Relaxed crystal structures

Li3MgCu2Si2 (P-4m2), relaxed in r2SCAN:
{"group": "P-4m2", "cell": {"a": 4.17, "c": 6.025}, "sites": [["Cu", "1a", 0, 0, 0], ["Cu", "1c", 0.5, 0.5, 0.5], ["Si", "2g", 0, 0.5, 0.2617], ["Mg", "1b", 0.5, 0.5, 0], ["Li", "1d", 0, 0, 0.5], ["Li", "2g", 0, 0.5, 0.7288]]}

Li11MgSi4 (P-43m), relaxed in r2SCAN:
{"group": "P-43m", "cell": {"a": 6.215}, "sites": [["Mg", "1a", 0, 0, 0], ["Si", "4e", 0.2531, 0.2531, 0.2531], ["Li", "1b", 0.5, 0.5, 0.5], ["Li", "3c", 0, 0.5, 0.5], ["Li", "3d", 0.5, 0, 0], ["Li", "4e", 0.7388, 0.7388, 0.7388]]}

Li5ZnSi2 (I-42d), relaxed in r2SCAN:
{"group": "I-42d", "cell": {"a": 6.084, "c": 12.102}, "sites": [["Zn", "4a", 0, 0, 0], ["Li", "4b", 0, 0, 0.5], ["Si", "8d", 0.2403, 0.25, 0.125], ["Li", "8c", 0, 0, 0.2512], ["Li", "8d", 0.7502, 0.25, 0.125]]}

Li19Cu2Zn3Si8 (P-4), relaxed in r2SCAN:
{"group": "P-4", "cell": {"a": 5.995, "c": 12.024}, "sites": [["Cu", "1a", 0, 0, 0], ["Cu", "1b", 0, 0, 0.5], ["Zn", "1d", 0.5, 0.5, 0.5], ["Zn", "2g", 0, 0.5, 0.2491], ["Li", "1c", 0.5, 0.5, 0], ["Li", "2g", 0, 0.5, 0.7503], ["Si", "4h", 0.2361, 0.2449, 0.1226], ["Si", "4h", 0.7507, 0.7589, 0.6205], ["Li", "2e", 0, 0, 0.2511], ["Li", "2f", 0.5, 0.5, 0.2503], ["Li", "2g", 0, 0.5, -0.0014], ["Li", "2g", 0, 0.5, 0.5014], ["Li", "4h", 0.754, 0.2447, 0.1221], ["Li", "4h", 0.2436, 0.7553, 0.6231]]}

Li19Cu2Zn3Si8 (P-4), relaxed in PBEsol:
{"group": "P-4", "cell": {"a": 5.957, "c": 11.903}, "sites": [["Cu", "1a", 0, 0, 0], ["Cu", "1b", 0, 0, 0.5], ["Zn", "1d", 0.5, 0.5, 0.5], ["Zn", "2g", 0, 0.5, 0.2498], ["Li", "1c", 0.5, 0.5, 0], ["Li", "2g", 0, 0.5, 0.75], ["Si", "4h", 0.2369, 0.2444, 0.1228], ["Si", "4h", 0.7517, 0.7587, 0.6202], ["Li", "2e", 0, 0, 0.2516], ["Li", "2f", 0.5, 0.5, 0.2508], ["Li", "2g", 0, 0.5, -0.0012], ["Li", "2g", 0, 0.5, 0.5011], ["Li", "4h", 0.7533, 0.2447, 0.1225], ["Li", "4h", 0.2438, 0.7546, 0.623]]}

Li19Cu2Zn3Si8 (R3m), relaxed in r2SCAN:
{"group": "R3m", "cell": {"a": 4.23, "c": 84.674}, "sites": [["Si", "3a", 0, 0, 0.0013], ["Si", "3a", 0, 0, 0.0293], ["Li", "3a", 0, 0, 0.0616], ["Li", "3a", 0, 0, 0.0927], ["Zn", "3a", 0, 0, 0.124], ["Si", "3a", 0, 0, 0.1561], ["Li", "3a", 0, 0, 0.1874], ["Li", "3a", 0, 0, 0.217], ["Si", "3a", 0, 0, 0.2478], ["Li", "3a", 0, 0, 0.2805], ["Li", "3a", 0, 0, 0.3112], ["Li", "3a", 0, 0, 0.3444], ["Li", "3a", 0, 0, 0.3745], ["Si", "3a", 0, 0, 0.4056], ["Li", "3a", 0, 0, 0.436], ["Li", "3a", 0, 0, 0.4665], ["Cu", "3a", 0, 0, 0.4948], ["Cu", "3a", 0, 0, 0.5332], ["Li", "3a", 0, 0, 0.5622], ["Li", "3a", 0, 0, 0.5934], ["Si", "3a", 0, 0, 0.6249], ["Li", "3a", 0, 0, 0.6553], ["Li", "3a", 0, 0, 0.6855], ["Li", "3a", 0, 0, 0.7171], ["Zn", "3a", 0, 0, 0.749], ["Si", "3a", 0, 0, 0.7803], ["Li", "3a", 0, 0, 0.8111], ["Li", "3a", 0, 0, 0.8401], ["Si", "3a", 0, 0, 0.871], ["Zn", "3a", 0, 0, 0.9058], ["Li", "3a", 0, 0, 0.9384], ["Li", "3a", 0, 0, 0.9688]]}

Li19Cu2Zn3Si8 (P-6m2), relaxed in r2SCAN:
{"group": "P-6m2", "cell": {"a": 8.36, "c": 8.305}, "sites": [["Cu", "1a", 0, 0, 0], ["Cu", "1b", 0, 0, 0.5], ["Zn", "3j", 0.499, 0.501, 0], ["Li", "3k", 0.5029, 0.4971, 0.5], ["Si", "3j", 0.163, 0.837, 0], ["Si", "1e", "2/3", "1/3", 0], ["Si", "3k", 0.8427, 0.1573, 0.5], ["Si", "1d", "1/3", "2/3", 0.5], ["Li", "6n", 0.1655, 0.8345, 0.3363], ["Li", "2i", "2/3", "1/3", 0.3287], ["Li", "6n", 0.8377, 0.1623, 0.1697], ["Li", "2h", "1/3", "2/3", 0.1732]]}
